Relaxed structures: Fm-3m Au(111) on Pnma Sr2Si(100)

20 cells of Au(111) on 3 of Sr2Si(100), with [1-43] along [011]; the film is strained by +4.1% and −3.6% in the plane and −0.3% along its normal. The learned potential PET-MAD placed the film on the substrate, for up to three pairs of terminations. DFT then relaxed up to 6 Å on each side of the interface, with the rest of the substrate held and the rest of the film rigid, and the same atoms of each slab alone.

The interface (Au100Si36Sr72), relaxed in r2SCAN+rVV10:
208
Lattice="5.1204 9.5599 0 -10.2409 9.5599 0 0 0 50.4" pbc="T T F"
Sr -3.839 7.679 7.411
Sr 1.281 7.679 7.411
Sr -3.839 17.239 7.411
Sr -3.842 3.753 7.904
Sr 1.278 3.753 7.904
Sr -3.842 13.313 7.904
Si -1.276 5.834 8.675
Si -6.396 15.394 8.675
Si -1.276 15.394 8.675
Si -8.959 10.506 9.097
Si -3.839 10.506 9.097
Si 1.282 10.506 9.097
Sr -6.398 8.96 9.754
Sr -1.278 8.96 9.754
Sr 3.843 8.96 9.754
Sr -1.274 3.102 10.736
Sr -6.395 12.662 10.736
Sr -1.274 12.662 10.736
Sr -3.834 6.441 11.079
Sr 1.287 6.441 11.079
Sr -3.834 16.001 11.079
Sr -8.962 10.287 12.249
Sr -3.841 10.287 12.249
Sr 1.279 10.287 12.249
Si -3.84 3.799 13.014
Si 1.28 3.799 13.014
Si -6.401 8.579 12.957
Si -1.28 8.579 12.957
Si 3.84 8.579 12.957
Si -3.84 13.358 13.014
Sr -1.28 5.524 13.779
Sr -6.401 15.084 13.779
Sr -1.28 15.084 13.779
Sr -1.28 1.676 14.854
Sr -6.401 11.236 14.854
Sr -1.28 11.236 14.854
Sr -3.84 7.884 15.163
Sr 1.28 7.883 15.163
Sr -3.84 17.443 15.163
Sr -3.84 4.036 16.238
Sr 1.28 4.036 16.238
Sr -3.84 13.595 16.238
Si -1.28 5.761 17.003
Si -6.401 15.321 17.003
Si -1.28 15.321 17.003
Si -8.961 10.541 17.059
Si -3.84 10.541 17.059
Si 1.28 10.541 17.059
Sr -6.401 8.816 17.824
Sr -1.28 8.816 17.824
Sr 3.84 8.816 17.824
Sr -1.28 3.103 18.899
Sr -6.401 12.663 18.899
Sr -1.28 12.663 18.899
Sr -3.84 6.456 19.209
Sr 1.28 6.456 19.209
Sr -3.84 16.016 19.209
Sr -8.961 10.304 20.283
Sr -3.84 10.304 20.283
Sr 1.28 10.304 20.283
Si -6.401 8.579 21.048
Si -1.28 8.579 21.048
Si 3.84 8.579 21.048
Si -3.84 3.799 21.105
Si 1.28 3.799 21.105
Si -3.84 13.358 21.105
Sr -1.28 5.524 21.87
Sr -6.401 15.084 21.87
Sr -1.28 15.084 21.87
Sr -1.28 1.676 22.944
Sr -6.401 11.236 22.944
Sr -1.28 11.236 22.944
Sr -3.84 7.884 23.254
Sr 1.28 7.883 23.254
Sr -3.84 17.443 23.254
Sr -3.84 4.036 24.329
Sr 1.28 4.036 24.329
Sr -3.84 13.595 24.329
Si -1.28 5.761 25.093
Si -6.401 15.321 25.093
Si -1.28 15.321 25.093
Si -8.961 10.541 25.15
Si -3.84 10.541 25.15
Si 1.28 10.541 25.15
Sr -6.402 8.793 25.875
Sr -1.296 8.804 25.868
Sr 3.829 8.828 25.869
Sr -1.287 3.2 27.131
Sr -6.435 12.761 27.121
Sr -1.315 12.759 27.145
Sr 1.294 6.443 27.474
Sr -3.904 15.994 27.488
Sr -3.875 6.452 27.699
Sr -8.961 10.135 28.416
Sr -3.897 10.17 28.368
Sr 1.247 10.123 28.509
Si -6.415 8.476 28.933
Si -1.341 8.525 28.9
Si 3.824 8.503 28.918
Si 1.254 3.693 29.326
Si -3.906 13.251 29.276
Si 1.199 13.215 29.535
Sr -0.987 5.974 30.668
Sr -6.464 15.396 30.651
Sr -1.658 15.408 30.689
Sr -1.211 1.853 30.828
Sr -1.464 11.334 30.871
Sr -6.402 11.438 30.859
Au -3.764 4.396 31.816
Au 0.794 3.247 33.066
Au -3.989 14.718 33.114
Au 1.528 6.095 33.229
Au -3.291 7.005 33.2
Au -8.207 7.867 33.231
Au -0.54 7.992 33.236
Au -5.457 8.959 33.213
Au 2.218 8.988 33.216
Au -2.675 9.797 33.329
Au -4.508 11.86 33.308
Au -6.694 13.649 33.328
Au -0.136 0.374 33.374
Au -1.798 12.994 33.418
Au -5.924 16.713 33.396
Au -2.343 2.372 33.509
Au -1.345 5.015 33.466
Au -5.892 6.06 33.507
Au -7.669 10.68 33.452
Au 0.148 10.87 33.453
Au 1.837 4.426 35.678
Au -3.074 5.366 35.679
Au -0.186 6.349 35.705
Au 2.591 7.299 35.705
Au -2.229 8.235 35.709
Au -7.116 9.165 35.73
Au 0.541 9.196 35.733
Au -4.308 10.187 35.701
Au 3.327 10.152 35.716
Au -1.539 11.138 35.708
Au -9.192 11.154 35.75
Au -6.353 12.065 35.7
Au -3.554 13.086 35.739
Au -5.599 14.959 35.706
Au -2.783 15.886 35.662
Au -0.966 3.475 35.759
Au -4.989 7.381 35.752
Au 1.266 12.109 35.788
Au -0.699 14.02 35.777
Au -4.788 17.841 35.752
Au -0.593 1.841 38.067
Au -2.641 3.753 38.067
Au 0.175 4.708 38.067
Au -4.689 5.665 38.067
Au 2.992 5.665 38.067
Au -1.873 6.62 38.067
Au -6.737 7.577 38.067
Au 0.943 7.577 38.067
Au -3.921 8.533 38.067
Au 3.76 8.532 38.067
Au -8.785 9.489 38.067
Au -1.105 9.489 38.067
Au -5.969 10.444 38.067
Au 1.712 10.444 38.067
Au -3.153 11.4 38.067
Au -8.017 12.356 38.067
Au -0.337 12.356 38.067
Au -5.201 13.312 38.067
Au -2.385 14.268 38.067
Au -4.433 16.18 38.067
Au -0.179 0.237 40.427
Au -2.227 2.149 40.427
Au 0.589 3.105 40.427
Au -4.275 4.061 40.427
Au -1.459 5.017 40.427
Au -6.323 5.973 40.427
Au 1.357 5.973 40.427
Au -3.507 6.929 40.427
Au -8.371 7.885 40.427
Au -0.691 7.885 40.427
Au -5.555 8.841 40.427
Au 2.125 8.841 40.427
Au -2.739 9.797 40.427
Au -7.603 10.753 40.427
Au 0.077 10.753 40.427
Au -4.787 11.709 40.427
Au -1.971 12.665 40.427
Au -6.835 13.621 40.427
Au -4.019 14.577 40.427
Au -6.067 16.489 40.427
Au -1.05 3.406 42.846
Au 1.767 4.362 42.846
Au -3.098 5.318 42.846
Au -0.281 6.274 42.846
Au -5.146 7.23 42.846
Au 2.535 7.23 42.846
Au -2.33 8.186 42.846
Au -7.194 9.142 42.846
Au 0.487 9.142 42.846
Au -4.378 10.098 42.846
Au 3.303 10.098 42.846
Au -9.242 11.054 42.846
Au -1.562 11.054 42.846
Au -6.426 12.01 42.846
Au 1.255 12.01 42.846
Au -3.61 12.966 42.846
Au -0.793 13.922 42.846
Au -5.658 14.878 42.846
Au -2.842 15.834 42.846
Au -4.89 17.745 42.846

The strained slab of Fm-3m Au(111) alone (Au100), relaxed in r2SCAN+rVV10:
100
Lattice="5.1204 9.5599 0 -10.2409 9.5599 0 0 0 23.04" pbc="T T F"
Au -0.121 0.396 6.834
Au -2.17 2.308 6.833
Au 0.645 3.265 6.833
Au -4.217 4.221 6.833
Au -1.402 5.178 6.833
Au -6.264 6.134 6.833
Au 1.413 6.133 6.832
Au -3.45 7.09 6.833
Au -8.315 8.044 6.834
Au -0.634 8.046 6.833
Au -5.498 9.001 6.833
Au 2.183 9 6.833
Au -2.682 9.958 6.833
Au -7.547 10.913 6.833
Au 0.135 10.913 6.833
Au -4.731 11.869 6.833
Au -1.913 12.825 6.834
Au -6.779 13.781 6.833
Au -3.962 14.737 6.834
Au -6.011 16.647 6.833
Au -1.019 3.53 9.194
Au 1.797 4.486 9.194
Au -3.066 5.442 9.194
Au -0.25 6.398 9.194
Au -5.114 7.355 9.194
Au 2.566 7.353 9.194
Au -2.298 8.31 9.194
Au -7.163 9.266 9.194
Au 0.518 9.266 9.194
Au -4.346 10.223 9.194
Au 3.333 10.221 9.194
Au -9.212 11.178 9.194
Au -1.53 11.178 9.194
Au -6.395 12.134 9.194
Au 1.286 12.134 9.194
Au -3.578 13.09 9.194
Au -0.761 14.046 9.194
Au -5.627 15.001 9.194
Au -2.81 15.958 9.194
Au -4.859 17.869 9.194
Au -0.619 1.901 11.522
Au -2.667 3.813 11.522
Au 0.149 4.769 11.522
Au -4.716 5.725 11.522
Au 2.965 5.725 11.522
Au -1.899 6.681 11.522
Au -6.764 7.637 11.522
Au 0.917 7.637 11.522
Au -3.948 8.593 11.522
Au 3.733 8.593 11.522
Au -8.812 9.549 11.522
Au -1.131 9.549 11.522
Au -5.996 10.505 11.522
Au 1.685 10.505 11.522
Au -3.18 11.461 11.522
Au -8.044 12.417 11.522
Au -0.363 12.417 11.522
Au -5.228 13.373 11.522
Au -2.412 14.329 11.522
Au -4.46 16.241 11.522
Au -0.205 0.298 13.883
Au -2.254 2.21 13.883
Au 0.563 3.166 13.883
Au -4.302 4.122 13.883
Au -1.486 5.077 13.883
Au -6.35 6.033 13.883
Au 1.331 6.033 13.883
Au -3.534 6.989 13.883
Au -8.398 7.945 13.883
Au -0.718 7.945 13.883
Au -5.582 8.901 13.883
Au 2.099 8.901 13.883
Au -2.766 9.857 13.883
Au -7.63 10.813 13.883
Au 0.051 10.813 13.883
Au -4.814 11.769 13.883
Au -1.998 12.725 13.883
Au -6.862 13.681 13.883
Au -4.046 14.637 13.883
Au -6.094 16.549 13.883
Au -1.076 3.466 16.301
Au 1.74 4.422 16.301
Au -3.124 5.378 16.301
Au -0.308 6.334 16.301
Au -5.173 7.29 16.301
Au 2.508 7.29 16.301
Au -2.356 8.246 16.301
Au -7.221 9.202 16.301
Au 0.46 9.202 16.301
Au -4.404 10.158 16.301
Au 3.276 10.158 16.301
Au -9.269 11.114 16.301
Au -1.588 11.114 16.301
Au -6.453 12.07 16.301
Au 1.228 12.07 16.301
Au -3.636 13.026 16.301
Au -0.82 13.982 16.301
Au -5.685 14.938 16.301
Au -2.868 15.894 16.301
Au -4.917 17.806 16.301
